Relaxed surfaces of ScAlO3 (Pnma)

Miller indices refer to the conventional cell with roughly a = 5.2 Å, b = 7.2 Å, c = 4.9 Å. A slab's termination, or an adsorbate's site, needn't be the most stable one. Unless it was free, the lattice is the bulk crystal's, which may come from another functional.

A (100) slab (12 Al, 36 O and 12 Sc atoms), relaxed in r2SCAN with the first 26 atoms held:
60
Lattice="4.9286 0 0 0 7.211 0 0 0 29.9926" pbc="T T F"
Sc 0.107 5.408 11.442
O 3.985 0.445 12.096
O 3.985 3.161 12.096
O 1.52 4.05 12.673
O 1.52 6.766 12.673
Sc 2.571 1.803 13.327
O 4.333 5.408 13.458
Al 0 0 13.69
Al 0 3.606 13.69
O 0.595 1.803 13.923
Sc 2.358 5.408 14.054
O 3.408 0.445 14.708
O 3.408 3.161 14.708
O 0.944 4.05 15.285
O 0.944 6.766 15.285
Sc 4.822 1.803 15.939
O 3.06 5.408 16.069
Al 2.464 0 16.302
Al 2.464 3.606 16.302
O 1.869 1.803 16.535
Sc 0.107 5.408 16.665
O 3.985 0.445 17.319
O 3.985 3.161 17.319
O 1.52 4.05 17.897
O 1.52 6.766 17.897
Sc 2.571 1.803 18.551
O 1.673 3.757 7.622
O 1.673 7.06 7.622
O 4.41 5.408 8.147
Sc 2.324 1.803 8.215
O 0.358 1.803 8.539
Al 0.115 3.722 8.564
Sc 2.451 5.408 8.599
Al 0.115 7.095 8.564
O 3.46 0.432 9.452
O 3.46 3.173 9.452
O 0.936 4.027 10.13
O 0.936 6.79 10.13
Sc 4.787 1.803 10.698
O 3.079 5.408 10.79
Al 2.487 3.637 11.06
Al 2.487 7.179 11.06
O 1.89 1.803 11.229
O 4.355 5.408 18.764
Al 0.023 0.032 18.933
Al 0.023 3.574 18.933
O 0.615 1.803 19.203
Sc 2.322 5.408 19.294
O 3.401 0.421 19.863
O 3.401 3.184 19.863
O 0.996 4.038 20.54
O 0.996 6.779 20.54
Al 2.579 0.117 21.429
Sc 4.915 1.803 21.394
Al 2.579 3.489 21.429
O 2.822 5.408 21.454
O 1.946 1.803 21.846
Sc 4.788 5.408 21.777
O 4.137 0.151 22.371
O 4.137 3.454 22.371
